Relaxed surfaces of AlTe (C2/m)

Miller indices refer to the conventional cell with roughly a = 17.8 Å, b = 4.1 Å, c = 10.7 Å, beta = 104.4°. A slab's termination, or an adsorbate's site, needn't be the most stable one. Unless it was free, the lattice is the bulk crystal's, which may come from another functional.

A (20-1) slab (12 Al and 12 Te atoms), relaxed in r2SCAN+rVV10:
24
Lattice="4.0921 0 0 2.0461 11.8711 0 0 0 27.6875" pbc="T T F"
Te 4.092 9.136 7.119
Te 2.046 5.479 7.975
Te 4.092 0.86 8.112
Al 2.046 8.099 8.495
Al 4.092 11.162 8.85
Al 4.092 4.89 9.611
Al 4.092 2.433 10.299
Al 2.046 8.042 11.034
Al 4.092 11.086 11.389
Te 4.092 6.481 11.785
Te 2.046 1.83 11.933
Te 2.046 10.058 12.764
Te 2.046 4.649 14.923
Te 4.092 1.006 15.755
Te 4.092 8.226 15.902
Al 4.092 3.621 16.298
Al 2.046 6.665 16.654
Al 2.046 0.403 17.389
Al 4.092 9.817 18.077
Al 4.092 3.545 18.838
Al 2.046 6.608 19.193
Te 2.046 1.976 19.576
Te 2.046 9.228 19.712
Te 4.092 5.571 20.568
